Relaxed structures from a DFT study of hexafluorobutadiene adsorbed on Si(111), with one CH3 on each top Si atom

They can include metastable forms and reference structures, such as a clean host or a free molecule. Learned potentials proposed many of the starting structures, and made any amorphous part.

A slab (C13F6H36Si54), relaxed in r2SCAN+rVV10 with the first 27 atoms held:
109
Lattice="11.531 0 0 -5.7655 9.9862 0 0 0 32" pbc="T T F"
H 1.919 1.111 5
H 5.762 1.111 5
H 9.606 1.111 5
H -0.003 4.44 5
H 3.841 4.44 5
H 7.684 4.44 5
H -1.925 7.769 5
H 1.919 7.769 5
H 5.762 7.769 5
Si 1.922 1.11 6.495
Si 5.766 1.11 6.495
Si 9.609 1.11 6.495
Si 0 4.438 6.495
Si 3.844 4.438 6.495
Si 7.687 4.438 6.495
Si -1.922 7.767 6.495
Si 1.922 7.767 6.495
Si 5.766 7.767 6.495
Si 0 0 7.28
Si 3.844 0 7.28
Si 7.687 0 7.28
Si -1.922 3.329 7.28
Si 1.922 3.329 7.28
Si 5.766 3.329 7.28
Si -3.844 6.657 7.28
Si 0 6.657 7.28
Si 3.844 6.657 7.28
Si 0 0.001 9.629
Si 3.844 0 9.628
Si 7.687 0 9.629
Si -1.922 3.33 9.629
Si 1.921 3.329 9.629
Si 5.766 3.33 9.629
Si -3.844 6.658 9.629
Si -0.002 6.657 9.628
Si 3.844 6.658 9.629
Si 0 2.22 10.415
Si 3.844 2.219 10.412
Si 7.688 2.219 10.413
Si -1.922 5.548 10.417
Si 1.921 5.549 10.413
Si 5.766 5.549 10.414
Si -3.843 8.877 10.414
Si 0 8.876 10.414
Si 3.844 8.877 10.414
Si -0.001 2.219 12.765
Si 3.843 2.217 12.761
Si 7.69 2.22 12.762
Si -1.923 5.547 12.768
Si 1.918 5.549 12.762
Si 5.767 5.549 12.764
Si -3.844 8.875 12.764
Si 0 8.873 12.764
Si 3.843 8.877 12.764
Si 5.768 1.108 13.545
Si 3.842 4.438 13.544
Si 1.922 1.108 13.554
Si 9.609 1.109 13.556
Si 0 4.438 13.558
Si 7.687 4.436 13.559
Si -1.922 7.767 13.558
Si 1.923 7.767 13.557
Si 5.765 7.768 13.555
C 3.846 4.445 15.45
C 1.924 1.117 15.459
C 5.765 1.109 15.452
C 9.61 1.112 15.463
C 0.006 4.441 15.465
C 7.682 4.426 15.464
C -1.92 7.767 15.464
C 1.927 7.769 15.464
C 5.775 7.773 15.459
H 6.38 0.3 15.848
H 4.75 0.979 15.831
H 2.325 2.057 15.842
H 6.156 2.052 15.839
H 4.469 3.636 15.836
H 2.837 4.313 15.847
H 6.668 4.302 15.848
H 4.243 5.388 15.83
H 6.393 6.963 15.848
H 6.172 8.713 15.844
H 2.536 0.305 15.857
H 10.213 0.291 15.854
H 0.913 0.998 15.852
H 8.597 1.001 15.855
H 10.02 2.045 15.852
H 0.608 3.618 15.854
H 8.292 3.609 15.854
H -1.006 4.332 15.859
H 0.42 5.374 15.852
H 8.075 5.361 15.867
H -1.311 6.949 15.854
H 2.537 6.952 15.854
H -2.931 7.649 15.857
H 4.768 7.644 15.862
H 0.916 7.651 15.858
H -1.514 8.702 15.855
H 2.333 8.704 15.852
F 5.722 5.66 18.003
F 3.9 2.066 18.076
C 5.108 2.241 18.558
C 4.995 4.705 18.619
F 3.159 6.137 18.647
F 5.71 1.107 18.807
C 5.646 3.438 18.803
C 3.742 5.006 18.958
F 6.913 3.477 19.259
F 2.939 4.198 19.607

A slab (C13F6H36Si54), relaxed in r2SCAN+rVV10 with the first 27 atoms held:
109
Lattice="11.531 0 0 -5.7655 9.9862 0 0 0 32" pbc="T T F"
H 1.919 1.111 5
H 5.762 1.111 5
H 9.606 1.111 5
H -0.003 4.44 5
H 3.841 4.44 5
H 7.684 4.44 5
H -1.925 7.769 5
H 1.919 7.769 5
H 5.762 7.769 5
Si 1.922 1.11 6.495
Si 5.766 1.11 6.495
Si 9.609 1.11 6.495
Si 0 4.438 6.495
Si 3.844 4.438 6.495
Si 7.687 4.438 6.495
Si -1.922 7.767 6.495
Si 1.922 7.767 6.495
Si 5.766 7.767 6.495
Si 0 0 7.28
Si 3.844 0 7.28
Si 7.687 0 7.28
Si -1.922 3.329 7.28
Si 1.922 3.329 7.28
Si 5.766 3.329 7.28
Si -3.844 6.657 7.28
Si 0 6.657 7.28
Si 3.844 6.657 7.28
Si -0.001 0 9.629
Si 3.844 -0.001 9.628
Si 7.686 0 9.629
Si -1.923 3.329 9.629
Si 1.922 3.329 9.629
Si 5.765 3.328 9.628
Si -3.844 6.657 9.629
Si -0.001 6.657 9.629
Si 3.843 6.656 9.629
Si 0 2.219 10.413
Si 3.844 2.218 10.413
Si 7.687 2.219 10.414
Si -1.922 5.547 10.416
Si 1.921 5.547 10.416
Si 5.766 5.547 10.414
Si -3.843 8.876 10.413
Si 0 8.875 10.416
Si 3.843 8.875 10.411
Si 0.001 2.219 12.763
Si 3.844 2.217 12.762
Si 7.684 2.22 12.764
Si -1.922 5.546 12.767
Si 1.922 5.547 12.766
Si 5.764 5.545 12.763
Si -3.842 8.876 12.762
Si 0.001 8.874 12.767
Si 3.842 8.875 12.76
Si 9.607 1.109 13.545
Si 5.767 7.766 13.546
Si 1.923 1.108 13.553
Si 5.765 1.107 13.557
Si 0 4.437 13.558
Si 3.843 4.434 13.554
Si 7.686 4.438 13.559
Si -1.921 7.765 13.557
Si 1.923 7.766 13.559
C 1.92 1.109 15.459
C 5.77 1.107 15.464
C 9.614 1.09 15.452
C 0.001 4.433 15.464
C 3.851 4.433 15.458
C 7.686 4.438 15.466
C -1.926 7.766 15.464
C 1.929 7.766 15.465
C 5.759 7.767 15.454
H 10.218 0.255 15.811
H 0.906 1 15.845
H 8.604 0.975 15.848
H 4.451 3.608 15.846
H 4.268 5.363 15.847
H 6.35 6.938 15.848
H 4.74 7.661 15.829
H 6.173 8.697 15.847
H 2.52 0.286 15.853
H 6.374 0.286 15.853
H 4.758 0.995 15.857
H 2.33 2.042 15.85
H 6.179 2.04 15.854
H 10.035 2.013 15.858
H 0.612 3.617 15.852
H 8.291 3.618 15.857
H -1.011 4.311 15.854
H 2.841 4.33 15.857
H 6.674 4.326 15.858
H 0.403 5.369 15.857
H 8.095 5.372 15.857
H -1.318 6.949 15.857
H 2.531 6.944 15.856
H -2.94 7.647 15.851
H 0.917 7.657 15.861
H -1.524 8.702 15.855
H 2.342 8.698 15.857
F 11.405 0.194 18.149
F 3.916 6.527 18.059
C 4.425 9.97 18.599
C 4.607 7.51 18.675
F 9.549 1.101 18.829
F 6.481 6.128 18.754
C 3.917 8.759 18.835
C 5.862 7.246 19.041
F 2.639 8.684 19.258
F 6.629 8.083 19.696

A slab (C13F6H36Si54), relaxed in r2SCAN+rVV10 with the first 27 atoms held:
109
Lattice="11.531 0 0 -5.7655 9.9862 0 0 0 32" pbc="T T F"
H 1.919 1.111 5
H 5.762 1.111 5
H 9.606 1.111 5
H -0.003 4.44 5
H 3.841 4.44 5
H 7.684 4.44 5
H -1.925 7.769 5
H 1.919 7.769 5
H 5.762 7.769 5
Si 1.922 1.11 6.495
Si 5.766 1.11 6.495
Si 9.609 1.11 6.495
Si 0 4.438 6.495
Si 3.844 4.438 6.495
Si 7.687 4.438 6.495
Si -1.922 7.767 6.495
Si 1.922 7.767 6.495
Si 5.766 7.767 6.495
Si 0 0 7.28
Si 3.844 0 7.28
Si 7.687 0 7.28
Si -1.922 3.329 7.28
Si 1.922 3.329 7.28
Si 5.766 3.329 7.28
Si -3.844 6.657 7.28
Si 0 6.657 7.28
Si 3.844 6.657 7.28
Si 3.843 0 9.629
Si 7.687 0.001 9.63
Si 11.53 -0.001 9.629
Si -1.923 3.33 9.629
Si 1.922 3.329 9.628
Si 5.766 3.329 9.629
Si -3.845 6.658 9.628
Si -0.001 6.659 9.629
Si 3.844 6.659 9.629
Si -0.001 2.218 10.41
Si 3.845 2.219 10.412
Si 7.688 2.219 10.417
Si -1.923 5.549 10.413
Si 1.923 5.549 10.411
Si 5.766 5.548 10.416
Si -3.844 8.876 10.415
Si 0 8.877 10.416
Si 3.844 8.877 10.417
Si -0.001 2.218 12.758
Si 3.847 2.219 12.761
Si 7.688 2.219 12.768
Si -1.926 5.55 12.762
Si 1.923 5.549 12.759
Si 5.767 5.549 12.767
Si -3.844 8.875 12.765
Si -0.001 8.877 12.768
Si 3.843 8.877 12.768
Si 1.923 1.111 13.545
Si -0.001 4.439 13.539
Si 5.766 1.109 13.559
Si 9.611 1.11 13.56
Si 3.845 4.438 13.551
Si 7.688 4.438 13.559
Si -1.921 7.767 13.559
Si 1.921 7.766 13.557
Si 5.765 7.767 13.561
C 0.003 4.436 15.442
C 1.916 1.112 15.45
C 5.764 1.113 15.466
C 9.62 1.112 15.467
C 3.834 4.435 15.456
C 7.691 4.44 15.465
C -1.92 7.768 15.466
C 1.926 7.755 15.463
C 5.766 7.766 15.467
H 2.518 0.294 15.849
H 0.897 0.995 15.826
H 2.317 2.047 15.845
H 0.623 3.621 15.822
H -1.004 4.306 15.843
H 2.815 4.321 15.831
H 0.4 5.374 15.833
H 2.545 6.94 15.843
H 6.37 0.294 15.858
H 10.222 0.289 15.856
H 4.752 0.999 15.858
H 8.609 1.002 15.864
H 6.171 2.048 15.855
H 10.033 2.044 15.858
H 4.432 3.614 15.856
H 8.298 3.622 15.857
H 6.679 4.326 15.858
H 4.237 5.368 15.855
H 8.099 5.375 15.854
H -1.314 6.949 15.858
H 6.373 6.947 15.857
H 0.916 7.625 15.858
H -2.932 7.655 15.857
H 4.754 7.651 15.86
H -1.512 8.703 15.854
H 2.324 8.69 15.861
H 6.173 8.701 15.859
C 1.901 5.242 18.492
F 0.818 5.98 18.465
F 2.996 5.965 18.455
F 1.906 0.947 18.646
F -0.27 0.951 18.597
C 0.822 1.681 18.606
C 0.791 3.018 18.576
F 3.13 3.314 18.567
F -0.416 3.604 18.554
C 1.925 3.905 18.55

A slab (C13F6H36Si54), relaxed in r2SCAN+rVV10 with the first 27 atoms held:
109
Lattice="11.531 0 0 -5.7655 9.9862 0 0 0 32" pbc="T T F"
H 1.919 1.111 5
H 5.762 1.111 5
H 9.606 1.111 5
H -0.003 4.44 5
H 3.841 4.44 5
H 7.684 4.44 5
H -1.925 7.769 5
H 1.919 7.769 5
H 5.762 7.769 5
Si 1.922 1.11 6.495
Si 5.766 1.11 6.495
Si 9.609 1.11 6.495
Si 0 4.438 6.495
Si 3.844 4.438 6.495
Si 7.687 4.438 6.495
Si -1.922 7.767 6.495
Si 1.922 7.767 6.495
Si 5.766 7.767 6.495
Si 0 0 7.28
Si 3.844 0 7.28
Si 7.687 0 7.28
Si -1.922 3.329 7.28
Si 1.922 3.329 7.28
Si 5.766 3.329 7.28
Si -3.844 6.657 7.28
Si 0 6.657 7.28
Si 3.844 6.657 7.28
Si 0 0.001 9.628
Si 3.843 0 9.629
Si 7.687 0 9.628
Si -1.922 3.329 9.629
Si 1.923 3.329 9.629
Si 5.765 3.33 9.629
Si -3.844 6.658 9.629
Si 0 6.657 9.629
Si 3.844 6.656 9.628
Si 0.001 2.22 10.413
Si 3.845 2.219 10.417
Si 7.686 2.22 10.412
Si -1.922 5.547 10.414
Si 1.922 5.547 10.415
Si 5.766 5.548 10.416
Si -3.845 8.877 10.414
Si 0 8.877 10.415
Si 3.844 8.875 10.411
Si 0.003 2.221 12.762
Si 3.845 2.218 12.769
Si 7.686 2.219 12.761
Si -1.923 5.545 12.763
Si 1.923 5.546 12.765
Si 5.766 5.548 12.767
Si -3.846 8.877 12.763
Si 0 8.875 12.765
Si 3.846 8.877 12.758
Si 9.611 1.111 13.542
Si -1.925 7.764 13.549
Si 1.926 7.766 13.549
Si 1.922 1.109 13.557
Si 5.768 1.107 13.559
Si 0 4.438 13.557
Si 3.845 4.437 13.558
Si 7.687 4.436 13.556
Si 5.765 7.767 13.558
C 9.606 1.097 15.443
C 1.923 1.113 15.463
C 5.783 1.107 15.468
C -0.001 4.438 15.464
C 3.848 4.44 15.465
C 7.692 4.433 15.462
C -1.932 7.772 15.453
C 1.922 7.76 15.456
C 5.762 7.773 15.465
H 6.388 0.281 15.848
H 10.231 0.293 15.832
H 8.594 0.945 15.822
H 2.331 2.049 15.85
H 8.301 3.615 15.849
H 2.534 6.946 15.849
H -2.944 7.639 15.841
H 0.905 7.633 15.83
H -1.548 8.719 15.836
H 2.529 0.295 15.857
H 0.911 1 15.857
H 4.775 0.997 15.872
H 6.201 2.039 15.853
H 9.978 2.038 15.853
H 0.606 3.62 15.855
H 4.454 3.62 15.855
H -1.013 4.321 15.854
H 2.836 4.326 15.857
H 6.681 4.315 15.857
H 0.404 5.373 15.854
H 4.257 5.374 15.853
H 8.097 5.368 15.854
H 6.358 6.948 15.859
H -1.31 6.971 15.855
H 4.748 7.671 15.856
H 2.315 8.699 15.853
H 6.177 8.704 15.855
F -0.097 8.602 18.005
F 8.033 2.095 18.238
F 3.745 9.817 18.353
C 7.542 0.971 18.698
C 2.452 9.808 18.736
C 0.755 8.014 18.81
F 6.3 1.103 19.099
C 1.934 8.533 19.153
F 0.299 6.874 19.263
F 2.731 7.808 19.962

A slab (C13F6H36Si54), relaxed in r2SCAN+rVV10 with the first 27 atoms held:
109
Lattice="11.531 0 0 -5.7655 9.9862 0 0 0 32" pbc="T T F"
H 1.919 1.111 5
H 5.762 1.111 5
H 9.606 1.111 5
H -0.003 4.44 5
H 3.841 4.44 5
H 7.684 4.44 5
H -1.925 7.769 5
H 1.919 7.769 5
H 5.762 7.769 5
Si 1.922 1.11 6.495
Si 5.766 1.11 6.495
Si 9.609 1.11 6.495
Si 0 4.438 6.495
Si 3.844 4.438 6.495
Si 7.687 4.438 6.495
Si -1.922 7.767 6.495
Si 1.922 7.767 6.495
Si 5.766 7.767 6.495
Si 0 0 7.28
Si 3.844 0 7.28
Si 7.687 0 7.28
Si -1.922 3.329 7.28
Si 1.922 3.329 7.28
Si 5.766 3.329 7.28
Si -3.844 6.657 7.28
Si 0 6.657 7.28
Si 3.844 6.657 7.28
Si 0.001 0 9.614
Si 3.841 0.007 9.625
Si 7.677 0.013 9.622
Si 1.929 3.331 9.639
Si 5.757 3.326 9.64
Si 9.601 3.319 9.628
Si 0.02 6.646 9.629
Si 7.684 6.642 9.625
Si 3.848 6.657 9.637
Si 0.001 2.216 10.395
Si 7.675 2.224 10.444
Si -1.91 5.544 10.385
Si 5.762 5.539 10.444
Si -3.843 8.866 10.375
Si -0.005 8.87 10.381
Si 3.836 8.89 10.38
Si 3.841 2.219 10.457
Si 1.944 5.542 10.464
Si -0.005 2.209 12.734
Si -1.914 5.551 12.719
Si -3.833 8.88 12.704
Si -0.019 8.883 12.712
Si 3.84 8.903 12.712
Si 3.832 2.227 12.83
Si 7.663 2.224 12.808
Si 1.915 5.569 12.849
Si 5.797 5.569 12.813
Si 9.605 1.123 13.549
Si -0.019 4.417 13.535
Si -1.927 7.763 13.516
Si 1.916 7.824 13.523
Si 5.763 7.816 13.501
Si 1.893 1.078 13.553
Si 5.751 1.073 13.595
Si 3.866 4.479 13.626
Si 7.73 4.457 13.582
C 1.756 0.8 15.428
C -0.018 4.285 15.424
C -1.97 7.743 15.414
C 5.605 7.875 15.381
C 1.949 7.996 15.41
C 5.751 0.797 15.487
C 9.644 1.174 15.454
F 5.405 3.493 15.542
C 7.919 4.592 15.471
C 4.114 3.985 15.573
H -4.631 9.914 15.611
F 3.282 2.883 15.732
H 0.898 3.783 15.733
H -2.606 4.92 15.729
H 4.858 7.145 15.674
H 5.255 8.849 15.719
H 1.882 9.049 15.67
H 0.004 9.719 15.703
H 10.664 1.101 15.831
H 9.224 2.116 15.808
H -0.857 3.687 15.777
H -2.861 7.224 15.767
H -1.1 7.224 15.822
H 2.88 7.619 15.828
H -1.984 8.752 15.822
H 9.064 0.367 15.898
H 2.734 0.603 15.863
H 4.862 1.218 15.949
H -0.059 5.258 15.916
H 7.208 5.309 15.882
H 1.112 7.487 15.89
H 6.525 7.628 15.912
H 6.619 1.262 15.96
H 1.327 1.65 15.955
H 7.728 3.642 15.966
H 2.266 5.733 16.345
C 3.992 4.64 16.98
F 4.975 5.619 17.067
C 2.637 5.248 17.241
H 1.925 4.486 17.544
C 4.315 3.605 18.032
H 2.73 5.982 18.041
F 6.631 3.915 18.269
F 3.275 2.87 18.474
C 5.499 3.33 18.57
F 5.662 2.416 19.502
